Relaxed structures from a DFT study of atomic F adsorbed on bare Si(111), with adatoms and rest atoms (2×2)

They can include metastable forms and reference structures, such as a clean host or a free molecule. Learned potentials proposed many of the starting structures, and made any amorphous part.

A slab (FH12Si75, net moment 1 μB), relaxed in r2SCAN+rVV10 with the first 36 atoms held:
88
Lattice="13.3149 0 0 -6.6574 11.531 0 0 0 27" pbc="T T F"
H 2.221 0.004 5
H 8.894 0.004 5.002
H 5.543 1.939 5.002
H 12.199 1.91 5.002
H 2.236 3.848 5.002
H 8.879 3.847 5
H -1.115 5.782 5.002
H 5.541 5.754 5.002
H -4.421 7.691 5.002
H 2.221 7.691 5
H -1.116 9.598 5.002
H 5.543 9.626 5.002
Si 2.219 0 6.497
Si 8.877 0 6.497
Si -1.11 1.922 6.497
Si 5.548 1.922 6.497
Si 2.219 3.844 6.497
Si 8.877 3.844 6.497
Si -1.11 5.766 6.497
Si 5.548 5.766 6.497
Si -4.438 7.687 6.497
Si 2.219 7.687 6.497
Si -1.11 9.609 6.497
Si 5.548 9.609 6.497
Si 0 0 7.282
Si 6.657 0 7.282
Si 3.329 1.922 7.282
Si 9.986 1.922 7.282
Si 0 3.844 7.282
Si 6.657 3.844 7.282
Si -3.329 5.766 7.282
Si 3.329 5.766 7.282
Si 0 7.687 7.282
Si 6.657 7.687 7.282
Si -3.329 9.609 7.282
Si 3.329 9.609 7.282
Si 3.305 1.865 9.631
Si 9.956 1.994 9.631
Si 6.734 3.852 9.631
Si 9.956 5.715 9.616
Si 3.285 5.829 9.631
Si 0.062 7.689 9.617
Si 3.286 9.549 9.631
Si -3.352 9.652 9.617
Si -6.595 11.526 9.631
Si -0.01 3.865 9.664
Si 6.653 7.674 9.664
Si 0.017 11.529 9.664
Si 11.087 0.002 10.07
Si 4.443 3.852 10.071
Si -2.214 7.681 10.088
Si 1.096 1.948 10.477
Si 7.761 1.913 10.518
Si -2.208 3.856 10.533
Si 1.097 5.763 10.533
Si 7.77 5.781 10.531
Si 4.451 7.689 10.518
Si 1.096 9.615 10.531
Si 7.763 9.582 10.494
Si -2.192 11.521 10.494
Si 11.084 0.009 12.341
Si 4.446 3.862 12.342
Si -2.214 7.684 12.315
Si 1.112 1.925 12.881
Si 7.85 2.052 12.924
Si 10.96 3.895 12.941
Si 7.859 5.665 12.939
Si 1.139 5.911 12.942
Si 4.285 7.684 12.925
Si 1.157 9.48 12.939
Si -5.524 9.584 12.901
Si -2.206 11.499 12.901
Si 12.104 1.849 13.467
Si 5.51 2.042 13.465
Si 2.339 3.897 13.466
Si 5.512 5.687 13.453
Si -1.2 5.928 13.539
Si -4.233 7.654 13.544
Si -1.179 9.416 13.543
Si 5.464 9.705 13.464
Si -4.436 11.53 13.53
Si 2.311 11.523 13.453
Si 8.878 3.85 14.032
Si 2.215 7.691 14.036
Si 11.074 0.003 14.747
Si 4.449 3.865 14.746
Si -2.21 7.676 14.932
F -2.218 7.694 16.532

A slab (FH12Si75, net moment 1 μB), relaxed in r2SCAN+rVV10 with the first 36 atoms held:
88
Lattice="13.3149 0 0 -6.6574 11.531 0 0 0 27" pbc="T T F"
H 2.221 0.004 5
H 8.894 0.004 5.002
H 5.543 1.939 5.002
H 12.199 1.91 5.002
H 2.236 3.848 5.002
H 8.879 3.847 5
H -1.115 5.782 5.002
H 5.541 5.754 5.002
H -4.421 7.691 5.002
H 2.221 7.691 5
H -1.116 9.598 5.002
H 5.543 9.626 5.002
Si 2.219 0 6.497
Si 8.877 0 6.497
Si -1.11 1.922 6.497
Si 5.548 1.922 6.497
Si 2.219 3.844 6.497
Si 8.877 3.844 6.497
Si -1.11 5.766 6.497
Si 5.548 5.766 6.497
Si -4.438 7.687 6.497
Si 2.219 7.687 6.497
Si -1.11 9.609 6.497
Si 5.548 9.609 6.497
Si 0 0 7.282
Si 6.657 0 7.282
Si 3.329 1.922 7.282
Si 9.986 1.922 7.282
Si 0 3.844 7.282
Si 6.657 3.844 7.282
Si -3.329 5.766 7.282
Si 3.329 5.766 7.282
Si 0 7.687 7.282
Si 6.657 7.687 7.282
Si -3.329 9.609 7.282
Si 3.329 9.609 7.282
Si 0.06 0.006 9.622
Si 3.308 1.886 9.619
Si 9.946 1.986 9.628
Si 6.718 3.845 9.625
Si 9.946 5.704 9.628
Si 3.3 5.82 9.625
Si 0.076 7.685 9.628
Si 3.297 9.545 9.628
Si -3.354 9.665 9.623
Si 6.672 0.005 9.665
Si -0.003 3.858 9.665
Si 6.649 7.672 9.664
Si 11.088 0.002 10.07
Si 4.443 3.854 10.116
Si -2.214 7.681 10.067
Si 4.459 0.009 10.483
Si 1.107 1.943 10.483
Si 7.758 1.917 10.528
Si -2.205 3.843 10.52
Si 1.109 5.755 10.528
Si 7.759 5.774 10.53
Si 4.45 7.686 10.531
Si 1.103 9.622 10.519
Si 7.756 9.591 10.469
Si 11.08 0.001 12.34
Si -2.212 7.674 12.338
Si 4.443 3.853 12.377
Si 4.447 0.028 12.877
Si 1.128 1.944 12.879
Si 7.822 2.05 12.931
Si 10.941 3.853 12.926
Si 7.805 5.628 12.935
Si 1.193 5.878 12.932
Si 4.299 7.652 12.935
Si 1.195 9.481 12.925
Si -5.548 9.613 12.862
Si 8.971 0.009 13.452
Si 12.12 1.831 13.463
Si 5.498 2.08 13.525
Si 2.381 3.88 13.526
Si 5.476 5.642 13.518
Si -1.151 5.852 13.451
Si -4.318 7.643 13.461
Si -1.147 9.491 13.46
Si 5.447 9.692 13.464
Si 2.221 0.004 13.596
Si 8.87 3.842 14.034
Si 2.221 7.682 14.035
Si 11.079 0.002 14.749
Si -2.212 7.677 14.744
Si 4.445 3.856 14.952
F -4.445 11.517 15.212
